Relaxed structures from a DFT study of a C vacancy near the interface of SiO2 on 4H-SiC(11-20)

They can include metastable forms and reference structures, such as a clean host or a free molecule. Learned potentials proposed many of the starting structures, and made any amorphous part.

A periodic cell (C159H8O114Si212, charge -2), relaxed in HSE06:
493
Lattice="10.6618 10.0772 0 -10.6618 10.0772 0 0.455 0.5969 26.1351" pbc="T T T"
C -2.545 12.191 0.544
C -4.197 9.51 0.607
C 6.482 9.517 0.627
Si -7.84 10.219 0.632
C -7.824 12.144 0.595
C 2.83 12.136 0.632
C 8.125 12.202 0.56
Si 4.6 5.194 0.73
C -6.094 7.055 0.68
C 4.632 7.065 0.657
Si -4.292 7.611 0.696
Si 6.392 7.624 0.682
Si 1.119 7.934 0.744
Si -2.478 10.275 0.715
Si 8.16 10.296 0.731
Si 1.034 2.643 0.783
C 0.941 4.52 0.792
Si -0.713 5.379 0.839
C -0.645 7.222 0.793
C -9.558 9.503 0.762
Si 2.795 10.22 0.812
Si 1.017 12.652 0.809
Si -4.314 12.799 0.787
Si 6.344 12.797 0.814
C 0.945 14.577 0.801
C -4.298 14.668 0.839
Si 4.585 15.234 0.762
Si -0.717 15.418 0.816
C -0.595 17.295 0.757
C -4.308 4.587 0.866
Si 1.192 17.736 0.911
C 1.27 9.635 1.553
Si 0.15 0.171 2.234
Si -1.617 2.749 2.169
C 3.707 4.546 2.242
C 7.3 7.113 2.247
Si 3.751 7.683 2.228
C -6.968 9.606 2.199
C 3.855 9.561 2.223
C 9.044 9.659 2.247
Si -5.19 10.218 2.163
Si 5.536 10.204 2.197
Si -6.949 12.749 2.19
Si 3.682 12.68 2.23
Si -1.662 12.836 2.164
C 0.137 2.053 2.275
C -1.608 4.639 2.319
Si -3.386 5.231 2.348
Si 1.935 5.209 2.265
C 2.01 7.041 2.293
C -3.372 7.113 2.262
Si -6.928 7.699 2.263
Si -1.576 7.805 2.266
C -1.689 9.683 2.28
C -5.188 12.106 2.268
C 5.477 12.097 2.29
C 0.069 12.224 2.312
C 3.691 14.588 2.28
C -1.635 14.719 2.295
Si 1.923 15.214 2.307
Si -3.403 15.312 2.331
Si -1.594 17.848 2.253
C 2 17.093 2.389
Si 0.035 10.38 2.51
C -4.332 9.612 3.746
Si 2.7 9.95 3.651
C 2.719 12.002 3.744
C -7.853 12.134 3.745
C -2.541 12.173 3.745
C 8.152 12.168 3.738
Si 1.033 2.697 3.795
C -4.299 4.567 3.839
C 1.052 4.572 3.817
Si 4.588 5.198 3.785
Si -0.687 5.279 3.822
C -6.041 7.084 3.792
C 4.639 7.085 3.786
C -0.634 7.224 3.806
Si -4.275 7.729 3.782
Si 6.397 7.732 3.779
Si 1.281 7.818 3.795
C -9.612 9.605 3.772
C 6.421 9.612 3.762
Si -7.843 10.243 3.75
Si -2.577 10.275 3.783
Si 8.164 10.274 3.782
Si -4.31 12.762 3.795
Si 0.995 12.766 3.824
Si 6.362 12.753 3.799
C -4.304 14.649 3.829
C 1.03 14.649 3.844
Si -0.739 15.293 3.824
Si 4.587 15.255 3.8
C -0.724 17.195 3.801
Si 1.056 17.79 3.836
Si 0.078 10.29 5.153
C 0.145 2.063 5.328
Si -1.623 2.712 5.29
C -1.614 4.606 5.333
C 3.707 4.561 5.325
Si -3.396 5.215 5.342
Si 1.939 5.201 5.338
C -3.38 7.108 5.316
C 7.274 7.106 5.325
Si -6.952 7.718 5.313
Si 3.736 7.712 5.323
Si -1.601 7.766 5.314
C -6.972 9.609 5.303
C -1.698 9.643 5.324
C 3.713 9.588 5.295
C 9.046 9.626 5.317
Si -10.507 10.249 5.312
Si -5.203 10.242 5.295
Si 5.465 10.23 5.279
C -5.196 12.133 5.328
C 5.461 12.124 5.319
Si 3.657 12.69 5.274
Si -6.968 12.758 5.295
Si -1.654 12.784 5.309
C 3.686 14.61 5.32
C -1.642 14.669 5.346
Si -3.412 15.29 5.344
Si 1.927 15.276 5.35
Si -1.62 17.813 5.326
C 1.98 7.063 5.375
C 0.104 12.183 5.359
C 1.938 17.173 5.364
C -6.064 7.087 6.842
Si -4.288 7.725 6.84
Si 1.049 7.736 6.835
Si 6.378 7.729 6.849
C -4.32 9.614 6.845
C 1.009 9.623 6.771
C 6.37 9.617 6.837
Si -7.857 10.244 6.839
Si 2.795 10.225 6.795
Si -2.545 10.255 6.847
Si 8.14 10.255 6.838
C -7.861 12.136 6.838
C 2.788 12.123 6.839
C 8.136 12.151 6.834
Si 6.351 12.759 6.846
Si 4.586 15.262 6.845
Si 1.027 2.69 6.862
C -4.297 4.572 6.869
C 1.034 4.571 6.874
Si -0.734 5.222 6.861
Si 4.592 5.203 6.855
C -0.729 7.114 6.858
C 4.619 7.089 6.86
C -9.629 9.616 6.859
C -2.544 12.148 6.853
Si -4.312 12.765 6.86
Si 1.014 12.764 6.867
C -4.299 14.651 6.876
C 1.033 14.656 6.885
Si -0.741 15.288 6.866
C -0.732 17.185 6.865
Si 1.042 17.804 6.874
Si 0.134 10.246 8.335
C 0.131 2.065 8.406
Si -1.643 2.694 8.377
C -1.631 4.581 8.393
C 3.696 4.573 8.393
Si -3.407 5.208 8.391
Si 1.923 5.214 8.393
C -3.399 7.103 8.38
C 1.928 7.11 8.392
C 7.268 7.103 8.389
Si -6.955 7.72 8.369
Si -1.624 7.734 8.378
Si 3.705 7.724 8.367
C -6.974 9.609 8.381
C -1.645 9.621 8.378
C 3.684 9.611 8.365
C 9.023 9.621 8.383
Si -5.202 10.245 8.377
Si 5.461 10.242 8.363
C -5.204 12.14 8.4
C 0.126 12.141 8.409
C 5.462 12.138 8.391
Si -6.978 12.764 8.372
Si -1.645 12.767 8.383
Si 3.681 12.752 8.362
C 3.697 14.644 8.39
C -1.633 14.656 8.398
Si -3.406 15.286 8.396
Si 1.925 15.283 8.404
C 1.932 17.18 8.406
Si -1.625 17.809 8.388
Si 0.135 20.328 8.388
Si 1.016 2.693 9.943
C -4.296 4.575 9.932
C 1.036 4.58 9.94
Si -0.738 5.213 9.915
Si 4.59 5.206 9.92
C -6.061 7.095 9.896
C -0.731 7.106 9.918
C 4.599 7.098 9.9
Si -4.287 7.727 9.905
Si 1.04 7.734 9.915
Si 6.372 7.729 9.909
C -9.645 9.622 9.932
C -4.311 9.618 9.916
C 1.014 9.624 9.905
C 6.348 9.618 9.913
Si -7.868 10.242 9.91
Si -2.532 10.248 9.908
Si 2.793 10.239 9.896
Si 8.124 10.249 9.909
C -7.873 12.135 9.902
C -2.541 12.144 9.926
C 2.79 12.132 9.899
C 8.122 12.144 9.919
Si -4.315 12.765 9.933
Si 1.016 12.762 9.942
Si 6.346 12.763 9.927
C -4.297 14.654 9.936
C 1.035 14.652 9.944
Si -0.738 15.286 9.919
Si 4.591 15.278 9.917
C -0.729 17.182 9.923
Si 1.04 17.808 9.928
C -3.374 7.105 11.436
C 7.286 7.106 11.441
Si -6.952 7.713 11.416
Si -1.604 7.737 11.447
Si 3.709 7.715 11.419
C -6.98 9.604 11.449
C -1.651 9.624 11.446
C 3.679 9.604 11.445
C 9.008 9.624 11.448
Si -5.216 10.253 11.443
Si 0.124 10.259 11.449
Si 5.443 10.252 11.442
Si -6.992 12.759 11.426
Si 3.669 12.755 11.422
C 0.111 2.083 11.507
Si -1.658 2.693 11.453
C -1.624 4.581 11.45
C 3.7 4.564 11.458
Si -3.4 5.208 11.455
Si 1.934 5.214 11.467
C 1.934 7.107 11.454
C -5.217 12.145 11.478
C 5.446 12.144 11.474
C 0.112 12.158 11.508
Si -1.657 12.769 11.456
C 3.7 14.639 11.455
C -1.624 14.657 11.454
Si -3.401 15.286 11.459
Si 1.934 15.286 11.47
C 1.936 17.181 11.457
Si -1.607 17.814 11.451
Si 0.121 20.338 11.464
C -6.007 7.037 12.887
C 4.654 7.038 12.894
Si -4.274 7.742 12.938
Si 6.387 7.742 12.945
C -7.929 12.114 12.905
C 2.735 12.113 12.904
C -4.281 4.571 13.011
C 1.083 4.625 13.043
Si -0.71 5.234 12.958
Si 4.6 5.161 12.996
C -0.703 7.116 12.995
Si 1.078 7.747 12.999
C -4.355 9.632 12.976
C 1.001 9.623 12.992
C 6.305 9.632 12.979
Si -7.897 10.235 12.976
Si -2.575 10.229 12.972
Si 2.767 10.233 12.974
Si 8.084 10.229 12.975
C -2.577 12.127 12.991
C 8.085 12.127 12.988
Si -4.331 12.767 13.028
Si 6.33 12.765 13.025
C -4.281 14.65 13.015
C 1.083 14.7 13.043
Si 4.601 15.236 12.992
Si -0.709 15.31 12.961
C -0.703 17.192 12.996
Si 1.076 17.823 12.999
C 1 19.7 12.999
Si 1.016 2.727 13.052
Si 1.017 12.801 13.053
Si -1.684 2.736 14.431
Si -6.805 7.687 14.375
Si 3.862 7.687 14.388
Si -7.093 12.677 14.422
Si 3.57 12.675 14.421
Si -1.683 12.811 14.435
C -1.626 4.616 14.467
Si -3.379 5.305 14.485
C -3.401 7.165 14.488
C 2.08 7.213 14.526
C 7.264 7.165 14.495
Si -1.64 7.705 14.511
C -6.949 9.529 14.471
C 3.715 9.529 14.476
C -1.673 9.561 14.454
C 8.988 9.561 14.456
Si 0.036 10.22 14.49
Si 10.697 10.223 14.495
C -1.625 14.691 14.47
Si -3.377 15.382 14.488
C 2.077 17.288 14.519
Si -1.638 17.781 14.515
C 0.06 2.044 14.583
C 3.725 4.502 14.581
Si 1.994 5.333 14.585
Si -5.219 10.227 14.557
Si 5.445 10.226 14.563
C -5.306 12.124 14.554
C 0.061 12.119 14.586
C 5.357 12.124 14.555
C 3.726 14.578 14.577
Si 1.994 15.407 14.583
H -2.165 9.938 15.357
H 8.496 9.937 15.359
H -7.782 12.166 15.624
H 2.88 12.168 15.623
O -5.91 7.273 15.712
O 4.762 7.276 15.726
O -4.237 5.016 15.847
O 0.961 5.07 15.813
O -0.965 6.929 15.838
O -7.604 9.484 15.779
O -4.467 9.475 15.811
O 0.562 9.47 15.842
O 3.059 9.485 15.785
O 6.201 9.474 15.819
O -4.233 15.09 15.85
O 0.964 15.142 15.812
O -0.96 17.003 15.84
O 0.562 19.549 15.846
Si -0.645 5.324 15.896
Si -4.378 7.83 15.945
O -5.186 12.772 15.852
O 5.477 12.774 15.851
Si -0.642 15.396 15.899
Si 1.784 18.492 15.941
O 0.339 2.443 15.97
Si 6.297 7.83 15.963
Si 1.786 8.416 15.951
O -2.201 12.424 15.961
O 8.462 12.426 15.958
O 0.338 12.512 15.976
Si -5.674 14.358 15.979
Si 4.985 14.359 15.977
Si -0.967 2.822 16.928
Si -0.969 12.891 16.935
O -1.055 4.439 17.201
O -1.05 14.51 17.205
O 1.653 17.699 17.331
O 4.358 4.595 17.419
O -3.762 7.503 17.406
O 6.941 7.504 17.42
O 1.656 7.641 17.352
O 4.344 14.672 17.413
O -0.956 2.099 18.334
O -0.968 12.166 18.342
Si -3.57 8.116 18.901
Si 7.145 8.123 18.918
Si 1.69 17.865 18.932
Si 1.688 7.811 18.956
O -2.124 8.847 18.991
O 8.575 8.892 18.992
Si -6.124 14.359 18.986
Si 4.501 14.357 18.982
O 5.824 9.032 19.137
O -4.866 9.062 19.141
O -7.406 8.047 19.231
O 3.253 8.083 19.252
O -6.649 12.884 19.289
O 3.886 12.925 19.301
O 0.588 18.982 19.331
O 0.553 8.899 19.351
O 6.063 14.344 19.356
O -4.565 14.43 19.372
O -6.997 10.437 19.645
O 3.752 10.47 19.616
O 1.38 6.485 19.837
O 1.351 16.531 19.793
Si -1.333 2.137 19.901
O 3.707 5.322 19.871
Si -6.305 9.026 19.872
Si 4.388 9.04 19.87
Si -1.362 12.192 19.907
O 3.711 15.433 19.864
Si -0.898 9.187 20.016
Si -0.849 19.3 20.007
O -3.593 7.03 20.079
O 7.187 7.082 20.141
O 7.774 12.541 20.12
O -2.906 12.572 20.119
O 1.714 2.044 20.263
Si -7.365 11.841 20.262
Si 3.278 11.821 20.279
O 1.681 12.007 20.303
O -1.043 10.725 20.442
O 9.696 10.76 20.442
Si 6.848 13.745 20.638
O -0.495 3.226 20.74
Si -3.797 13.798 20.65
Si 2.456 5.734 20.801
O -0.505 13.255 20.759
Si 2.418 15.779 20.766
Si 0.987 3.016 21.331
O -2.986 4.869 21.304
Si 0.977 13.03 21.34
O -2.941 14.967 21.339
O 1.732 4.442 21.421
O -1.01 8.385 21.399
O -6.113 8.639 21.425
O 4.585 8.68 21.425
O 1.737 14.454 21.363
O -0.934 18.52 21.406
Si -3.621 6.329 21.534
Si -3.497 16.455 21.599
O -4.853 13.327 21.75
O 5.813 13.267 21.75
O -6.936 11.88 21.811
O 3.72 11.855 21.826
O 3.028 6.643 22.012
O 2.922 16.711 21.994
O -5.142 6.292 22.09
O 5.652 6.408 22.177
Si -6.333 7.349 22.383
Si 4.401 7.415 22.42
O -2.764 7.056 22.668
Si -5.658 12.305 22.685
Si 5.001 12.266 22.704
O -2.546 17.11 22.722
O 1.017 2.33 22.8
Si -1.794 8.326 22.813
O 1.021 12.373 22.817
Si -1.664 18.454 22.842
O -4.762 11.026 23.012
O 5.908 10.991 23.028
O -2.682 9.628 23.117
O 8.011 9.604 23.16
O -6.29 7.849 23.911
O 4.403 7.956 23.928
Si -3.466 10.765 23.945
O -0.761 8.078 24
Si 7.203 10.75 23.969
O -2.586 12.124 23.961
O 8.075 12.117 23.98
O -6.125 12.998 24.045
O -0.515 18.364 23.979
O -0.613 3.765 24.079
O 4.552 12.977 24.063
O -0.589 13.821 24.099
Si 0.869 3.141 24.195
Si 0.88 13.165 24.22
O 2.237 4.02 24.364
O 2.244 14.053 24.388
O -3.05 4.568 24.478
O -3.032 14.646 24.464
Si -2.004 3.313 24.802
Si -1.994 13.381 24.796
Si 3.65 3.672 25.151
Si 3.654 13.704 25.183
Si -6.688 8.319 25.402
Si 3.966 8.341 25.443
Si -0.382 8.849 25.373
O 1.098 9.388 25.364
O -4.155 10.451 25.395
O 6.496 10.457 25.419
Si -0.335 19.054 25.427
O 4.354 5.081 25.548
O -3.21 7.39 25.502
O 7.525 7.411 25.497
O -6.77 9.958 25.499
O -1.387 10.14 25.535
O 9.204 10.139 25.536
Si -2.854 15.864 25.547
O 1.003 20.011 25.55
Si -2.87 5.78 25.568
O 3.765 9.965 25.62
O 4.336 15.138 25.576
O 0.782 2.441 25.652
O 0.788 12.449 25.665
O -1.246 15.701 25.71
O 2.486 17.799 25.731
O -1.27 5.613 25.752
O 2.59 7.616 25.845
H -4.636 12.969 25.756
H 6.037 12.966 25.773
H 1.909 5.546 26.064
H 1.925 15.576 26.067
